Relaxed point defects in GeLi3GaSe5 (Cc)

Each is one defect in a periodic cell, named by the atoms that it adds and removes. Nearby atoms may have rearranged, and its site needn't be the most stable one. Unless it was free, the lattice is the bulk crystal's, which may come from another functional.

Ga in place of one Se atom (Ga7Ge6Li18Se29, charge +5), loosely relaxed in r2SCAN+rVV10:
60
Lattice="-3.842 0 9.7284 6.9937 -10.1787 0.1177 6.9937 10.1787 0.1177" pbc="T T T"
Ge 6.935 -8.024 0.336
Ge 6.765 5.481 0.34
Se 4.633 -1.248 0.727
Se 4.45 5.483 0.791
Li 3.576 1.035 0.937
Li 3.645 -5.587 1.082
Li 10.621 -2.171 1.114
Se 11.592 2.229 1.085
Li 8.569 1.75 1.495
Se 8.205 -2.295 1.757
Se 1.236 1.147 1.815
Li 7.53 -4.654 2.003
Se 8.118 4.228 1.968
Li 0.401 -1.169 2.072
Se 5.088 -4.451 2.802
Ga 4.354 -2.121 2.967
Se 11.956 -1.047 3.111
Ga 4.152 5.314 3.116
Ga 11.54 1.312 3.295
Li 1.565 -4.029 3.595
Se 2.202 -1.733 3.655
Li 1.332 2.594 3.802
Se 2.044 4.95 3.801
Se 9.171 1.249 3.884
Li 8.596 -1.238 4.009
Ga 8.008 3.29 4.265
Se 5.965 -0.839 4.393
Se 5.942 6.008 4.494
Se 5.833 -7.727 4.822
Ge 5.005 -5.499 4.919
Ge 5.032 8.167 5.184
Ge 4.918 0.99 5.272
Se 2.588 -5.526 5.571
Se 2.688 1.299 5.699
Se 9.784 -2.252 6.043
Li 1.826 -1.206 5.992
Se 6.384 2.663 6.058
Li 1.749 5.56 6.169
Li 9.329 2.097 6.305
Se 6.202 -4.403 6.525
Se -0.577 -1.1 6.62
Li 5.394 4.986 6.737
Li 5.549 -2.059 6.784
Li -1.413 1.183 6.949
Se 3.172 -2.488 7.737
Se 3.283 4.404 7.996
Se 3.241 -9.289 8.059
Ga 2.264 -4.698 8.066
Ga 2.452 2.119 8.076
Ga 9.448 -1.43 8.302
Se 0.219 2.058 8.539
Se 7.016 5.136 8.545
Li 6.279 -5.857 8.574
Se 7.154 -1.472 8.561
Li 7.05 0.956 8.648
Li -0.603 -2.607 8.671
Se 4.117 0.718 9.099
Se 3.858 -5.849 9.466
Ge 3.09 -1.348 9.824
Se 3.898 7.623 9.811

Ga in place of one Se atom (Ga7Ge6Li18Se29, charge -1), relaxed in r2SCAN+rVV10:
60
Lattice="-3.842 0 9.7284 6.9937 -10.1787 0.1177 6.9937 10.1787 0.1177" pbc="T T T"
Ge 6.849 -8.053 0.161
Ge 6.932 -1.263 0.226
Ge 6.962 5.578 0.221
Ga 11.271 1.952 0.336
Se 4.651 5.589 0.837
Se 4.629 -1.308 0.884
Li 3.723 1.104 0.936
Li 3.642 -5.218 1.273
Li 10.835 -2.161 1.286
Se 1.362 1.152 1.584
Se 8.33 -2.223 1.782
Se 8.258 4.501 1.802
Li 7.654 -4.596 2.024
Li 0.563 -1.128 2.024
Li 7.559 2.147 2.126
Se 5.113 2.282 2.771
Ga 11.225 1.435 2.895
Se 5.273 -4.457 3.009
Se 12.147 -0.971 3.126
Ga 4.393 4.608 3.078
Ga 4.405 -2.177 3.174
Se 2.147 -2.098 3.67
Li 1.308 2.465 3.717
Se 2.163 4.795 3.662
Se 9.061 1.441 3.871
Li 8.395 -0.901 3.974
Li 8.338 5.765 4.019
Se 5.823 -7.74 4.596
Se 5.835 -0.974 4.734
Se 5.829 5.744 4.682
Ge 5.021 1.278 4.936
Ge 5.04 8.009 5.046
Ge 5.112 -5.567 5.14
Se 2.741 1.269 5.688
Se 2.807 -5.548 5.803
Se 9.727 -2.188 5.891
Li 1.891 -1.173 5.911
Li 1.931 5.578 5.952
Li 8.952 2.163 6.17
Se 6.39 2.309 6.462
Se -0.538 -1.35 6.569
Li -1.122 1.065 6.626
Se 6.482 -4.482 6.665
Li 5.725 4.635 6.988
Li 5.778 -2.146 7.119
Se 3.551 -9.112 7.711
Se 3.27 -2.318 7.819
Se 3.323 4.481 7.826
Ga 2.5 2.17 7.964
Ga 2.622 -4.679 8.08
Ga 9.62 -1.118 8.079
Li 5.996 0.829 8.285
Se 0.252 2.001 8.43
Se 0.37 -5.033 8.659
Li -0.526 -2.665 8.725
Li 6.499 -5.856 8.77
Se 7.386 -1.088 8.838
Se 4.083 -5.831 9.576
Se 3.888 0.972 9.58
Se 3.972 7.78 9.602

Ga in place of one Se atom (Ga7Ge6Li18Se29, charge -3), loosely relaxed in r2SCAN+rVV10:
60
Lattice="-3.842 0 9.7284 6.9937 -10.1787 0.1177 6.9937 10.1787 0.1177" pbc="T T T"
Ge 7.016 -1.327 0.137
Ge 6.873 5.627 0.257
Li 3.97 0.687 0.439
Ge 7.013 -8.276 0.521
Se 4.74 -1.589 0.825
Se 4.593 5.742 0.849
Se 11.411 2.186 0.937
Li 3.653 -5.633 1.076
Li 10.911 -2.018 1.184
Se 8.411 -2.313 1.684
Se 8.189 4.492 1.793
Li 7.532 2.074 1.92
Se 2.446 1.578 2.045
Li 7.517 -4.617 2.068
Li 1.023 -0.559 2.111
Ga 4.937 2.152 2.398
Se 5.116 -4.542 2.958
Se 5.358 9.251 2.959
Ga 11.217 1.271 3.122
Ga 4.304 4.445 3.109
Ga 4.406 -2.204 3.222
Se 2.121 -2.145 3.655
Se 2.083 5.091 3.722
Se 8.99 1.281 3.782
Li 8.256 -1.085 3.925
Li 1.46 2.696 4.032
Li 8.271 5.742 3.99
Se 5.797 -7.798 4.587
Se 5.79 5.845 4.641
Se 5.821 -1.066 4.738
Ge 4.992 1.354 4.78
Ge 5.017 -5.6 5.094
Ge 5.115 8.073 5.066
Se 2.714 -5.632 5.771
Se 2.697 1.244 5.765
Se 9.803 -2.107 5.858
Li 1.887 -1.145 5.896
Li 1.868 5.683 6.042
Li 8.801 2.113 6.082
Se 6.345 2.219 6.527
Se -0.543 -1.126 6.577
Se 6.362 -4.584 6.666
Li -1.343 1.204 6.745
Li 5.694 4.558 6.836
Li 5.664 -2.233 6.935
Se 3.248 -2.418 7.748
Se 3.301 -9.047 7.812
Se 3.311 4.543 7.849
Ga 2.486 2.199 7.925
Ga 2.467 -4.757 8.069
Ga 9.55 -1.13 8.077
Se 0.213 2.223 8.35
Se 0.184 -4.858 8.502
Li -0.654 -2.57 8.627
Se 7.278 -1.352 8.561
Li 6.46 0.972 8.694
Li 6.315 -5.724 8.963
Se 3.944 0.908 9.442
Se 3.86 -5.897 9.653
Se 3.921 7.873 9.653

Ga in place of one Se atom (Ga7Ge6Li18Se29, charge +2, atomic moments summing to 0.6 μB), loosely relaxed in r2SCAN+rVV10:
60
Lattice="-3.842 0 9.7284 6.9937 -10.1787 0.1177 6.9937 10.1787 0.1177" pbc="T T T"
Ge 7.075 -1.308 0.143
Ge 6.923 -8.041 0.228
Ge 6.995 5.522 0.315
Se 4.772 -1.198 0.779
Se 4.681 5.412 0.86
Li 3.874 1.267 1.023
Se 11.615 2.202 1.046
Li 3.779 -5.54 1.058
Li 10.978 -2.266 1.317
Se 8.422 -2.482 1.633
Se 1.393 1.126 1.555
Se 8.373 4.543 1.873
Li 7.589 -4.807 2.023
Li 0.67 -1.195 2.016
Li 7.715 2.182 2.38
Se 5.213 -4.503 2.921
Se 5.248 2.344 2.898
Se 5.265 9.091 3.008
Ga 4.542 -2.149 3.071
Ga 11.442 1.21 3.215
Ga 4.449 4.632 3.151
Se 2.338 -1.765 3.706
Se 2.204 4.787 3.683
Li 1.499 -4.098 3.766
Li 8.599 -1.148 3.818
Li 1.527 2.419 3.78
Se 9.29 1.229 4.102
Se 6.121 -1.057 4.51
Se 5.933 -7.748 4.685
Se 5.979 5.835 4.674
Ge 4.76 0.975 4.875
Ge 5.025 -5.539 5.067
Ge 5.067 7.984 5.144
Se 2.719 -5.478 5.678
Li 4.331 -9.412 5.946
Se 9.758 -2.262 5.913
Li 1.86 5.505 5.965
Li 1.793 -1.218 6.071
Se 2.283 1.306 6.138
Li 8.555 2.437 6.174
Li 5.876 -2.328 6.65
Se -0.749 -0.931 6.585
Se 5.952 2.122 6.689
Se 6.427 -4.839 6.76
Li 5.655 4.675 6.888
Ga -0.094 2.109 7.259
Se 3.431 -2.374 7.74
Ga 3.75 2.163 7.81
Se 3.283 4.525 7.881
Ga 2.476 -4.656 7.978
Se 9.812 1.032 7.983
Ga 9.426 -1.402 8.187
Se 0.228 -4.756 8.486
Li -0.561 -2.417 8.687
Se 7.153 -1.625 8.654
Li 6.679 0.786 8.836
Li 5.719 -3.778 9.174
Se 3.965 -5.898 9.437
Se 3.948 7.76 9.659
Se 4.13 0.928 9.828

Ga in place of one Se atom (Ga7Ge6Li18Se29, charge +4, atomic moments summing to 0.6 μB), loosely relaxed in r2SCAN+rVV10:
60
Lattice="-3.842 0 9.7284 6.9937 -10.1787 0.1177 6.9937 10.1787 0.1177" pbc="T T T"
Ge 6.935 -8.009 0.296
Ge 6.783 5.493 0.272
Se 4.66 -1.285 0.768
Se 4.481 5.519 0.8
Se 11.592 2.23 1.026
Li 3.731 -5.56 1.112
Li 10.684 -2.124 1.065
Li 3.643 0.999 1.094
Li 8.509 1.798 1.473
Se 8.28 -2.269 1.696
Se 1.229 1.149 1.772
Se 8.166 4.301 1.934
Li 7.538 -4.603 2.002
Li 0.451 -1.181 2.023
Se 5.13 -4.446 2.864
Ga 4.379 -2.115 3.047
Se 12.026 -1.047 3.079
Ga 4.185 5.307 3.124
Ga 11.544 1.296 3.236
Se 2.184 -1.776 3.644
Li 1.503 -4.045 3.709
Se 9.184 1.217 3.817
Li 1.355 2.562 3.776
Se 2.064 4.92 3.753
Li 8.4 -1.236 4.003
Ga 8.007 3.261 4.19
Se 5.915 -0.858 4.442
Se 5.906 5.978 4.592
Se 5.855 -7.762 4.767
Ge 5.012 -5.546 4.949
Ge 5.02 8.172 5.156
Se 2.616 -5.599 5.603
Se 2.669 1.341 5.651
Ge 4.946 0.724 5.922
Se 9.753 -2.19 5.974
Li 1.804 -1.11 5.96
Se 6.487 2.635 5.99
Li 1.797 5.595 6.11
Li 9.141 2.01 6.289
Se 6.26 -4.556 6.589
Se -0.609 -1.072 6.596
Li 5.669 -2.205 6.732
Li 5.453 4.809 6.809
Li -1.358 1.246 6.928
Se 3.196 -2.458 7.676
Se 3.224 4.375 7.942
Se 3.293 -9.244 8.002
Ga 2.258 -4.658 8.034
Ga 2.318 2.079 7.957
Ga 9.438 -1.361 8.241
Se 7.145 -1.326 8.521
Li 6.918 1.115 8.551
Se 7.018 5.274 8.614
Li 6.261 -5.904 8.691
Li -0.618 -2.513 8.678
Se 0.151 2.017 8.675
Se 4.025 0.768 9.107
Se 3.824 -5.814 9.477
Se 3.893 7.651 9.736
Ge 3.095 -1.362 9.795

Ga in place of one Se atom (Ga7Ge6Li18Se29, charge -2, atomic moments summing to 0.5 μB), loosely relaxed in r2SCAN+rVV10:
60
Lattice="-3.842 0 9.7284 6.9937 -10.1787 0.1177 6.9937 10.1787 0.1177" pbc="T T T"
Ge 7.026 -1.336 0.145
Ge 6.896 5.647 0.225
Li 3.944 0.666 0.435
Ge 6.943 -8.257 0.512
Se 4.75 -1.584 0.828
Se 4.592 5.789 0.79
Se 11.383 2.192 0.923
Li 3.635 -5.618 1.06
Li 10.901 -1.967 1.162
Se 8.429 -2.314 1.685
Se 8.162 4.493 1.785
Se 2.399 1.529 2.031
Li 7.471 2.111 2.021
Li 7.53 -4.611 2.064
Li 0.98 -0.62 2.103
Ga 4.664 2.246 2.646
Se 5.125 -4.559 2.946
Se 5.342 9.255 2.939
Ga 4.354 4.642 3
Ga 11.212 1.282 3.121
Ga 4.412 -2.232 3.207
Se 2.14 -2.141 3.656
Se 2.125 5.057 3.699
Se 8.99 1.293 3.807
Li 8.299 -1.079 3.916
Li 1.457 2.669 4.045
Li 8.319 5.745 3.976
Se 5.798 -7.811 4.586
Se 5.824 5.861 4.603
Se 5.859 -1.121 4.745
Ge 5.044 1.217 4.866
Ge 5.106 8.088 5.041
Ge 5.02 -5.613 5.085
Se 2.723 -5.622 5.769
Se 9.807 -2.111 5.846
Se 2.745 1.214 5.784
Li 1.888 -1.165 5.898
Li 1.893 5.678 6.017
Li 8.828 2.122 6.107
Se -0.543 -1.13 6.546
Se 6.359 2.212 6.534
Se 6.392 -4.612 6.641
Li -1.332 1.21 6.76
Li 5.689 4.562 6.799
Li 5.671 -2.281 6.956
Se 3.256 -2.406 7.75
Se 3.307 -9.044 7.833
Se 3.326 4.545 7.829
Ga 2.53 2.201 7.939
Ga 2.468 -4.748 8.065
Ga 9.555 -1.127 8.066
Se 0.259 2.205 8.373
Se 0.181 -4.867 8.473
Se 7.281 -1.339 8.538
Li -0.633 -2.57 8.604
Li 6.411 0.962 8.712
Li 6.299 -5.751 8.931
Se 3.905 0.936 9.539
Se 3.941 7.878 9.635
Se 3.845 -5.899 9.651

Ga in place of one Li atom (Ga7Ge6Li17Se30, charge +2), loosely relaxed in r2SCAN+rVV10:
60
Lattice="-3.842 0 9.7284 6.9937 -10.1787 0.1177 6.9937 10.1787 0.1177" pbc="T T T"
Ge 6.883 -7.952 0.193
Ge 6.947 -1.25 0.204
Ge 6.957 5.553 0.183
Se 4.658 5.518 0.833
Se 4.651 -1.264 0.863
Se 11.588 2.204 1.016
Li 3.759 -5.541 1.097
Li 10.774 -2.259 1.148
Li 3.785 1.154 1.06
Se 1.267 1.087 1.505
Se 8.329 -2.275 1.729
Se 8.325 4.577 1.763
Li 0.562 -1.256 1.93
Li 7.581 -4.598 2.085
Li 7.595 2.248 2.09
Se 5.164 -4.458 2.944
Se 5.215 2.325 2.909
Se 5.149 9.077 2.913
Ga 4.398 -2.123 3.128
Ga 4.399 4.655 3.106
Ga 11.532 1.224 3.253
Se 2.154 4.75 3.644
Se 2.162 -1.917 3.684
Li 1.488 2.387 3.725
Li 8.37 -1.075 3.925
Se 9.193 1.321 3.875
Li 8.344 5.949 3.855
Se 5.884 5.823 4.644
Se 5.929 -7.772 4.699
Se 5.916 -1 4.687
Ge 5.098 -5.556 5.043
Ge 5.119 1.217 4.999
Ge 5.026 8.019 5.065
Se 2.705 -5.606 5.722
Se 9.711 -2.224 5.813
Se 2.875 1.285 5.766
Li 1.835 5.535 5.933
Li 1.824 -1.082 5.952
Ga 8.87 2.249 6.026
Se -0.65 -1.116 6.513
Se 6.511 2.293 6.636
Se 6.354 -4.53 6.658
Li -1.308 1.233 6.807
Li 5.614 -2.18 6.922
Li 5.666 4.688 6.882
Se 3.212 -2.29 7.77
Se 10.191 1.13 7.815
Se 3.291 4.465 7.794
Ga 2.451 -4.588 8.045
Ga 9.422 -1.321 8.038
Ga 2.534 2.164 8.036
Se 0.216 -4.84 8.521
Se 0.282 1.936 8.504
Se 7.196 -1.39 8.613
Li -0.546 -2.48 8.653
Li 6.485 -5.918 8.785
Li 6.439 0.915 8.861
Se 3.934 -5.782 9.542
Se 3.925 7.784 9.511
Se 3.966 0.975 9.606

Ga in place of one Li atom (Ga7Ge6Li17Se30, charge +1, atomic moments summing to 0.7 μB), loosely relaxed in r2SCAN+rVV10:
60
Lattice="-3.842 0 9.7284 6.9937 -10.1787 0.1177 6.9937 10.1787 0.1177" pbc="T T T"
Ge 6.948 -1.252 0.195
Ge 6.952 5.6 0.167
Ge 6.982 -7.994 0.296
Se 4.659 5.535 0.83
Se 4.653 -1.253 0.872
Li 3.771 -5.587 1.085
Li 10.792 -2.23 1.125
Li 3.79 1.17 1.078
Se 11.557 2.19 1.078
Se 8.346 -2.244 1.726
Se 1.388 1.111 1.744
Se 8.325 4.613 1.732
Li 0.625 -1.215 1.962
Li 7.603 2.283 2.013
Li 7.59 -4.565 2.078
Se 5.17 -4.478 2.929
Se 5.244 2.335 2.905
Se 5.17 9.078 2.911
Ga 4.394 -2.152 3.127
Ga 4.402 4.648 3.095
Ga 11.468 1.214 3.24
Se 2.161 4.779 3.637
Se 2.167 -2.019 3.726
Se 9.119 1.302 3.773
Li 1.441 2.446 3.838
Li 8.349 -1.076 3.937
Li 8.335 5.869 3.892
Se 5.872 -7.802 4.713
Se 5.889 -0.999 4.693
Se 5.873 5.805 4.651
Ge 5.068 -5.582 5.031
Ge 5.103 1.228 4.995
Ge 5.024 8.012 5.047
Se 2.697 -5.621 5.731
Se 9.708 -2.268 5.779
Se 2.851 1.292 5.759
Li 1.816 -1.079 5.942
Li 1.834 5.513 5.933
Ga 8.88 2.176 5.96
Se -0.647 -1.143 6.506
Se 6.352 -4.524 6.611
Se 6.508 2.28 6.618
Li -1.356 1.193 6.813
Li 5.591 -2.186 6.931
Li 5.685 4.668 6.9
Se 10.166 1.104 7.717
Se 3.19 -2.28 7.761
Se 3.292 4.475 7.789
Ga 9.429 -1.26 7.964
Ga 2.513 2.169 8.032
Ga 2.495 -4.617 8.084
Se 0.238 -4.829 8.527
Se 0.258 1.966 8.502
Se 7.203 -1.391 8.578
Li -0.556 -2.482 8.666
Li 6.449 -5.873 8.767
Li 6.504 0.936 8.888
Se 3.906 7.831 9.492
Se 4.004 -5.702 9.581
Se 3.965 0.972 9.569

Ga in place of one Ge atom (Ga7Ge5Li18Se30, charge -3), relaxed in r2SCAN+rVV10:
60
Lattice="-3.842 0 9.7284 6.9937 -10.1787 0.1177 6.9937 10.1787 0.1177" pbc="T T T"
Ga 6.938 -8.035 0.187
Ge 6.98 5.635 0.206
Se 4.738 -1.294 0.904
Se 11.581 2.052 0.911
Se 4.696 5.656 0.869
Li 3.752 -5.752 0.951
Li 10.908 -2.128 1.133
Li 3.737 1.11 1.325
Se 8.433 -2.288 1.507
Se 1.283 1.243 1.749
Se 8.327 4.602 1.775
Li 7.548 -4.549 1.999
Li 0.748 -1.109 2.066
Li 7.546 2.227 2.05
Se 5.141 -4.673 2.86
Se 5.209 2.329 2.944
Se 5.25 9.084 2.959
Ga 4.458 4.568 3.07
Ga 4.662 -2.276 3.19
Ga 11.334 1.224 3.16
Se 2.212 4.988 3.552
Se 2.385 -1.991 3.713
Se 9.097 1.281 3.747
Li 8.573 -1.132 3.752
Li 1.26 2.698 3.762
Li 8.419 5.916 3.954
Se 6.311 -1.424 4.602
Se 5.777 -7.84 4.669
Se 5.896 5.764 4.697
Ge 4.995 -5.631 5.046
Ge 4.873 0.921 5.119
Ge 5.093 7.985 5.085
Se 2.693 -5.595 5.712
Li 1.92 -0.829 5.831
Se 2.257 1.659 5.796
Se 9.802 -2.211 5.863
Li 1.876 5.541 5.905
Li 8.804 2.105 6.056
Se -0.514 -1.185 6.505
Se 6.402 -4.703 6.619
Se 6.402 2.156 6.593
Li 5.735 -2.319 6.837
Li -1.168 1.202 6.89
Li 5.688 4.438 6.938
Se 3.236 -2.232 7.649
Se 3.348 -9.084 7.741
Ga 2.454 -4.569 7.948
Se 3.245 4.507 7.855
Ga 2.194 2.252 8.038
Ga 9.527 -1.145 8.054
Se 0.193 -4.69 8.49
Se 7.273 -1.42 8.554
Li -0.564 -2.383 8.728
Li 6.394 0.918 8.714
Li 6.293 -5.752 8.922
Se 0.036 2.106 8.851
Se 3.833 -5.731 9.527
Se 3.853 1.049 9.462
Se 3.945 7.874 9.601
Ge 3.141 -1.197 9.817

Ge in place of one Se atom (Ga6Ge7Li18Se29, charge -2), relaxed in r2SCAN+rVV10:
60
Lattice="-3.842 0 9.7284 6.9937 -10.1787 0.1177 6.9937 10.1787 0.1177" pbc="T T T"
Ge 6.959 -1.242 0.2
Ge 6.973 5.591 0.229
Ge 6.733 -8.082 0.285
Ge 11.358 2.063 0.749
Se 4.652 -1.229 0.858
Se 4.673 5.596 0.911
Li 3.777 1.192 1.013
Li 3.823 -5.6 1.09
Li 10.854 -2.064 1.199
Se 1.384 1.208 1.607
Se 8.346 -2.255 1.738
Se 8.348 4.519 1.732
Li 7.648 -4.639 1.973
Li 0.543 -1.067 1.997
Li 7.633 2.176 2.128
Se 5.223 -4.468 2.912
Se 5.19 2.294 2.889
Ga 11.252 1.488 3.043
Ga 4.392 -2.181 3.109
Se 12.13 -0.934 3.073
Ga 4.44 4.616 3.142
Se 2.142 -2.056 3.648
Se 2.179 4.783 3.654
Li 1.303 2.46 3.766
Se 9.053 1.373 3.919
Li 8.363 5.782 3.925
Li 8.469 -0.983 3.964
Se 5.863 -0.983 4.641
Se 5.814 -7.772 4.676
Se 5.913 5.688 4.731
Ge 5.055 1.245 5.032
Ge 5.118 8.01 4.998
Ge 5.069 -5.563 5.059
Se 2.762 -5.526 5.729
Se 2.753 1.261 5.711
Se 9.805 -2.227 5.858
Li 1.872 -1.164 5.909
Li 1.872 5.611 5.934
Li 8.873 2.215 6.169
Se -0.543 -1.175 6.516
Se 6.405 -4.471 6.593
Se 6.365 2.169 6.682
Li -1.301 1.162 6.787
Li 5.632 -2.165 6.859
Li 5.715 4.546 6.99
Se 3.341 -9.122 7.8
Se 3.265 -2.287 7.784
Se 3.284 4.507 7.812
Ga 2.552 -4.645 8.015
Ga 9.536 -1.208 8.047
Ga 2.522 2.177 7.982
Se 0.288 -4.749 8.535
Se 7.295 -1.62 8.538
Se 0.268 2.064 8.487
Li -0.549 -2.449 8.664
Li 6.378 0.652 8.676
Li 6.46 -5.776 8.777
Se 3.997 -5.854 9.49
Se 3.946 0.978 9.568
Se 3.951 7.808 9.592

Ge in place of one Se atom (Ga6Ge7Li18Se29, charge -1, atomic moments summing to 0.5 μB), relaxed in r2SCAN+rVV10:
60
Lattice="-3.842 0 9.7284 6.9937 -10.1787 0.1177 6.9937 10.1787 0.1177" pbc="T T T"
Ge 6.844 -8.041 0.231
Ge 6.951 -1.258 0.197
Ge 6.959 5.573 0.219
Ge 11.422 2.034 0.723
Se 4.648 -1.261 0.855
Se 4.656 5.581 0.869
Li 3.781 1.165 1.007
Li 3.718 -5.503 1.142
Li 10.824 -2.139 1.226
Se 1.382 1.179 1.605
Se 8.332 -2.248 1.753
Se 8.287 4.511 1.777
Li 7.633 -4.615 2.013
Li 0.588 -1.12 1.984
Li 7.611 2.147 2.118
Se 5.222 -4.487 2.936
Se 5.171 2.307 2.863
Se 5.179 9.172 2.97
Ga 4.406 -2.181 3.117
Ga 11.312 1.394 3.075
Ga 4.413 4.628 3.112
Se 2.158 -2.053 3.652
Se 2.168 4.799 3.66
Li 1.328 2.47 3.757
Li 8.419 -0.941 3.946
Se 9.099 1.396 3.884
Li 8.364 5.807 3.955
Se 5.842 -7.766 4.676
Se 5.859 -0.981 4.664
Se 5.869 5.772 4.691
Ge 5.033 1.251 4.997
Ge 5.066 8.029 5.04
Ge 5.075 -5.563 5.086
Se 2.742 1.261 5.701
Se 2.77 -5.543 5.751
Se 9.765 -2.188 5.857
Li 1.876 -1.163 5.905
Li 1.885 5.604 5.946
Li 8.886 2.199 6.149
Se -0.556 -1.221 6.533
Se 6.422 -4.482 6.617
Se 6.369 2.251 6.577
Li -1.258 1.145 6.765
Li 5.67 -2.16 6.923
Li 5.697 4.605 6.953
Se 3.382 -9.111 7.777
Se 3.258 -2.305 7.785
Se 3.292 4.492 7.812
Ga 2.565 -4.657 8.026
Ga 2.507 2.168 7.972
Ga 9.544 -1.187 8.073
Se 0.259 2.029 8.483
Se 0.307 -4.871 8.558
Se 7.293 -1.429 8.63
Li 6.275 0.803 8.559
Li -0.538 -2.542 8.684
Li 6.482 -5.818 8.768
Se 4.022 -5.832 9.531
Se 3.927 0.97 9.559
Se 3.957 7.784 9.58

Ge in place of one Li atom (Ga6Ge7Li17Se30, charge +3), loosely relaxed in r2SCAN+rVV10:
60
Lattice="-3.842 0 9.7284 6.9937 -10.1787 0.1177 6.9937 10.1787 0.1177" pbc="T T T"
Ge 6.942 -7.902 0.245
Ge 6.923 -1.258 0.163
Ge 6.919 5.55 0.237
Se 4.619 -1.33 0.791
Se 4.586 5.596 0.856
Li 3.883 1.074 1.032
Se 11.669 2.205 1.013
Li 3.71 -5.559 1.12
Li 10.743 -2.154 1.152
Se 8.322 -2.107 1.788
Se 1.376 1.181 1.793
Se 8.246 4.495 1.781
Li 7.557 -4.433 2.044
Li 0.617 -1.326 1.952
Li 7.74 2.084 1.972
Se 5.235 2.276 2.797
Se 5.201 -4.46 2.918
Se 5.225 9.041 2.886
Ga 4.523 4.563 3.027
Ga 4.386 -2.145 3.078
Ga 11.449 1.129 3.157
Se 2.155 -2.048 3.657
Se 2.118 4.651 3.666
Ge 1.343 2.44 3.846
Li 8.382 -0.763 3.938
Se 9.294 1.544 3.851
Li 8.361 5.791 3.958
Se 5.839 -0.964 4.645
Se 5.996 -7.776 4.685
Se 5.777 5.768 4.689
Ge 5.082 1.255 4.923
Ge 5.006 8.018 5.04
Ge 5.096 -5.386 5.088
Se 2.627 1.258 5.585
Se 2.836 -5.603 5.76
Se 9.708 -2.074 5.798
Li 1.793 -1.293 5.924
Li 1.879 5.714 5.989
Li 8.884 2.176 6.199
Se -0.62 -1.233 6.513
Se 6.317 2.309 6.533
Se 6.447 -4.427 6.645
Li -1.288 1.1 6.808
Li 5.637 -2.09 6.919
Li 5.599 4.636 6.938
Se 3.253 -2.338 7.781
Se 3.207 4.503 7.806
Se 3.382 -9.124 7.96
Ga 2.517 -4.649 7.99
Ga 2.36 2.259 8.05
Ga 9.48 -1.271 8.125
Se 0.29 -4.996 8.498
Se 0.134 2.019 8.523
Li -0.519 -2.658 8.61
Se 7.234 -1.363 8.618
Li 6.476 0.977 8.713
Li 6.454 -5.811 8.763
Se 3.903 0.952 9.371
Se 3.966 7.725 9.522
Se 4 -5.744 9.614

Ge in place of one Li atom (Ga6Ge7Li17Se30, charge +2, atomic moments summing to 0.7 μB), relaxed in r2SCAN+rVV10:
60
Lattice="-3.842 0 9.7284 6.9937 -10.1787 0.1177 6.9937 10.1787 0.1177" pbc="T T T"
Ge 6.918 -7.947 0.118
Ge 6.968 -1.265 0.21
Ge 6.92 5.564 0.23
Se 4.659 -1.303 0.824
Se 4.592 5.576 0.867
Li 3.86 1.091 1.033
Se 11.654 2.194 0.96
Li 3.718 -5.579 1.1
Li 10.775 -2.161 1.169
Se 1.342 1.158 1.582
Se 8.344 -2.228 1.791
Se 8.254 4.534 1.788
Li 0.619 -1.26 1.924
Li 7.535 -4.546 2.025
Li 7.613 2.161 2.06
Se 5.17 -4.448 2.912
Se 5.16 2.262 2.894
Se 5.231 9.082 2.9
Ga 4.409 -2.119 3.107
Ga 4.458 4.569 3.065
Ga 11.438 1.185 3.155
Se 2.169 -1.953 3.656
Se 2.086 4.634 3.658
Se 9.243 1.488 3.787
Ge 1.361 2.315 3.829
Li 8.401 -0.831 3.897
Li 8.351 5.881 3.932
Se 5.891 -7.742 4.682
Se 5.905 -0.978 4.662
Se 5.792 5.778 4.68
Ge 5.114 1.232 5.049
Ge 5.011 8.024 5.039
Ge 5.042 -5.421 5.067
Se 2.765 -5.527 5.731
Se 9.705 -2.131 5.784
Se 2.794 1.183 5.813
Li 1.826 -1.252 5.95
Li 1.861 5.641 5.973
Li 8.89 2.231 6.083
Se -0.614 -1.201 6.502
Se 6.417 -4.475 6.628
Se 6.409 2.313 6.595
Li -1.27 1.144 6.817
Li 5.652 -2.137 6.915
Li 5.62 4.633 6.939
Se 3.316 -9.114 7.787
Se 3.271 -2.305 7.799
Se 3.233 4.49 7.824
Ga 2.491 -4.608 7.982
Ga 9.462 -1.256 8.075
Ga 2.474 2.2 8.094
Se 0.261 -4.891 8.514
Se 0.219 2.007 8.528
Li -0.543 -2.568 8.639
Se 7.226 -1.385 8.619
Li 6.47 0.956 8.744
Li 6.468 -5.838 8.759
Se 3.974 -5.773 9.535
Se 3.937 7.757 9.511
Se 3.959 0.96 9.555
